Relaxed point defects in GeSiS4 (I-4)

Each is one defect in a periodic cell, named by the atoms that it adds and removes. Nearby atoms may have rearranged, and its site needn't be the most stable one. Unless it was free, the lattice is the bulk crystal's, which may come from another functional.

Al in place of one Si atom (AlGe8S32Si7, charge +2, atomic moments summing to 0.7 μB), relaxed in HSE06:
48
Lattice="-11.2317 0 0 0 -11.2317 0 -5.6159 -5.6159 8.8534" pbc="T T T"
Ge -5.575 -11.181 0.16
S -1.352 -7.06 0.987
S -10.051 -4.233 0.988
S -6.874 -7.07 1.103
S -4.399 -4.154 1.111
S -1.313 -1.62 1.07
S -6.861 -1.425 1.224
S -10.102 -10.107 1.319
S -4.356 -9.71 1.318
Al -10.987 -7.987 2.124
Si -11.251 -2.952 2.161
Si -5.626 -2.832 2.244
Si -5.68 -8.358 2.296
S -11.361 -10.088 2.923
S -9.901 -12.924 3.202
S -4.241 -12.815 3.283
S -7.033 -9.609 3.34
S -9.591 -6.806 3.285
S -12.611 -4.135 3.275
S -6.944 -4.11 3.321
S -4.448 -7.022 3.466
Ge -8.419 -8.257 4.434
Ge -8.426 -2.855 4.402
Ge -14.003 -2.808 4.406
Ge -3.563 -8.011 5.207
S -4.069 -10.104 5.326
S -7.253 -12.509 5.441
S -9.77 -9.749 5.469
S -12.77 -12.578 5.553
S -12.834 -7.068 5.586
S -3.966 -4.266 5.616
S -7.182 -6.956 5.74
S -9.679 -4.212 5.656
Si -8.523 -11.202 6.522
Si -14.052 -11.294 6.659
Si -8.452 -5.562 6.711
Si -13.857 -5.515 6.655
S -7.144 -9.93 7.529
S -15.483 -12.522 7.641
S -9.856 -12.432 7.609
S -15.242 -6.944 7.556
S -12.777 -9.974 7.712
S -6.994 -15.612 7.751
S -9.773 -6.796 7.824
S -12.679 -15.533 7.883
Ge -5.761 -11.229 8.691
Ge -5.712 -5.892 8.699
Ge -11.266 -11.205 8.824

Al in place of one Si atom (AlGe8S32Si7, charge +1), relaxed in HSE06:
48
Lattice="-11.2317 0 0 0 -11.2317 0 -5.6159 -5.6159 8.8534" pbc="T T T"
S -10.478 -9.159 0.843
S -0.774 -7.701 0.859
S -4.373 -9.783 1.142
S -6.862 -7.081 1.136
S -4.373 -4.17 1.114
S -6.869 -1.456 1.103
S -1.262 -1.4 1.132
S -9.991 -4.253 1.176
Si -5.61 -8.422 2.212
Si -11.24 -2.806 2.165
Si -5.619 -2.806 2.171
Al -11.219 -8.439 2.925
S -9.859 -12.79 3.194
S -4.279 -12.78 3.248
S -12.604 -4.043 3.22
S -6.937 -9.677 3.306
S -4.26 -7.17 3.283
S -6.956 -4.059 3.253
S -12.757 -9.797 3.573
S -9.684 -7.071 3.56
Ge -8.421 -2.815 4.369
Ge -2.833 -2.797 4.381
Ge -8.269 -8.423 4.569
Ge -2.95 -8.433 4.56
S -12.775 -12.604 5.499
S -7.174 -12.612 5.542
S -9.707 -4.266 5.471
S -4.078 -4.253 5.539
S -9.585 -9.867 5.664
S -4.162 -9.879 5.721
S -12.877 -6.988 5.66
S -7.071 -6.977 5.736
Si -13.972 -11.207 6.576
Si -8.494 -5.631 6.565
Si -8.427 -11.335 6.674
Si -14.039 -5.516 6.664
S -7.196 -15.536 7.586
S -15.246 -12.531 7.626
S -12.667 -15.513 7.706
S -9.794 -12.567 7.722
S -12.626 -9.982 7.662
S -9.824 -6.854 7.67
S -7.116 -10.153 7.9
S -15.328 -6.687 7.915
Ge -5.788 -16.768 8.735
Ge -11.248 -16.822 8.834
Ge -16.69 -11.322 8.754
Ge -11.224 -11.257 8.837

Al in place of one Si atom (AlGe8S32Si7, atomic moments summing to 0.6 μB), loosely relaxed in HSE06:
48
Lattice="-11.2317 0 0 0 -11.2317 0 -5.6159 -5.6159 8.8534" pbc="T T T"
S -9.996 -9.703 1.003
S -1.216 -7.183 0.978
S -4.378 -9.781 1.122
S -6.864 -7.077 1.113
S -4.383 -4.168 1.122
S -6.86 -1.461 1.111
S -1.237 -1.448 1.128
S -10.002 -4.188 1.16
Si -5.614 -8.419 2.19
Si -11.234 -2.799 2.204
Si -5.617 -2.804 2.191
Al -11.221 -8.448 2.439
S -9.875 -12.784 3.267
S -4.254 -12.799 3.26
S -6.963 -9.637 3.289
S -4.236 -7.196 3.257
S -12.569 -4.052 3.285
S -6.963 -4.038 3.279
S -12.687 -9.789 3.387
S -9.778 -7.067 3.382
Ge -8.41 -14.018 4.422
Ge -2.834 -2.83 4.42
Ge -2.855 -8.495 4.452
Ge -8.377 -8.353 4.461
S -9.652 -9.842 5.546
S -4.069 -4.312 5.535
S -12.831 -12.632 5.597
S -7.173 -12.555 5.557
S -4.136 -9.896 5.627
S -12.82 -7.017 5.552
S -7.104 -6.957 5.638
S -9.646 -4.244 5.571
Si -14.067 -11.237 6.63
Si -8.435 -11.206 6.617
Si -14.031 -5.638 6.616
Si -8.396 -5.597 6.634
S -12.671 -15.612 7.66
S -7.051 -15.577 7.709
S -15.39 -12.485 7.734
S -9.781 -12.461 7.678
S -12.699 -9.99 7.68
S -7.091 -9.953 7.698
S -15.367 -6.88 7.707
S -9.746 -6.846 7.703
Ge -11.245 -11.23 8.824
Ge -5.627 -11.196 8.807
Ge -11.228 -5.616 8.826
Ge -5.6 -5.626 8.822

Al in place of one Si atom (AlGe8S32Si7, charge -1), loosely relaxed in HSE06:
48
Lattice="-11.2317 0 0 0 -11.2317 0 -5.6159 -5.6159 8.8534" pbc="T T T"
Ge -0.068 -5.608 0.006
Ge -11.177 -0.004 0.002
S -9.919 -9.861 1.108
S -4.395 -9.776 1.133
S -6.854 -7.083 1.119
S -1.327 -7.002 1.094
S -10.009 -4.158 1.13
S -4.382 -4.167 1.148
S -6.86 -1.46 1.135
S -1.231 -1.473 1.113
Al -11.238 -8.423 2.212
Si -5.62 -8.419 2.227
Si -11.232 -2.804 2.207
Si -5.616 -2.803 2.215
S -9.879 -12.795 3.29
S -4.256 -12.789 3.276
S -12.66 -9.74 3.33
S -6.955 -9.654 3.311
S -4.269 -7.186 3.298
S -9.801 -7.101 3.314
S -12.57 -4.038 3.312
S -6.962 -4.044 3.294
Ge -14.041 -14.034 4.436
Ge -8.428 -14.035 4.436
Ge -2.821 -8.482 4.42
Ge -8.422 -8.36 4.417
S -9.662 -9.869 5.524
S -12.809 -6.988 5.537
S -12.825 -12.581 5.601
S -7.189 -12.579 5.571
S -4.1 -9.867 5.629
S -7.151 -6.989 5.641
S -9.645 -4.27 5.589
S -4.051 -4.276 5.556
Si -8.424 -11.191 6.621
Si -14.042 -5.648 6.618
Si -14.079 -11.224 6.664
Si -8.389 -5.611 6.667
S -7.052 -9.939 7.643
S -15.405 -6.896 7.648
S -12.692 -15.617 7.681
S -7.052 -15.598 7.742
S -9.77 -12.448 7.691
S -12.694 -9.98 7.709
S -9.764 -6.855 7.722
S -15.403 -12.464 7.756
Ge -11.238 -11.229 8.839
Ge -11.239 -5.613 8.837

Al in place of one Si atom (AlGe8S32Si7, charge +3), relaxed in HSE06:
48
Lattice="-11.2317 0 0 0 -11.2317 0 -5.6159 -5.6159 8.8534" pbc="T T T"
Ge -5.574 -11.236 0.099
Ge -0.098 -0.197 0.126
S -10.232 -4.136 0.91
S -6.821 -7.098 0.998
S -1.363 -7.091 1.025
S -4.363 -4.178 1.012
S -4.297 -9.783 1.229
S -6.856 -1.467 1.182
S -1.402 -1.472 1.328
S -10.009 -10.035 1.703
Al -10.806 -7.904 1.974
Si -5.577 -8.37 2.141
Si -11.375 -2.95 2.247
Si -5.617 -2.888 2.17
S -9.913 -12.998 3.238
S -9.543 -6.603 3.169
S -6.943 -4.192 3.21
S -4.275 -12.909 3.29
S -6.952 -9.487 3.302
S -4.26 -7.057 3.266
S -12.648 -4.207 3.373
S -11.028 -9.94 3.549
Ge -8.256 -7.97 4.25
Ge -8.39 -2.956 4.341
Ge -2.865 -2.914 4.478
Ge -3.411 -8.155 4.912
S -9.736 -9.619 5.134
S -7.212 -12.532 5.293
S -4.163 -10.113 5.329
S -12.869 -12.648 5.595
S -12.934 -7.096 5.741
S -4.108 -4.334 5.682
S -9.601 -4.232 5.704
S -7.071 -6.919 5.763
Si -8.523 -11.375 6.418
Si -14.123 -11.318 6.656
Si -14.037 -5.553 6.804
Si -8.36 -5.55 6.786
S -10.001 -12.465 7.394
S -7.335 -9.953 7.438
S -15.611 -12.487 7.642
S -12.847 -9.977 7.681
S -12.644 -15.572 7.811
S -9.718 -6.832 7.796
S -6.97 -15.58 7.91
S -15.292 -6.875 7.947
Ge -11.281 -11.178 8.731
Ge -5.903 -11.195 8.671
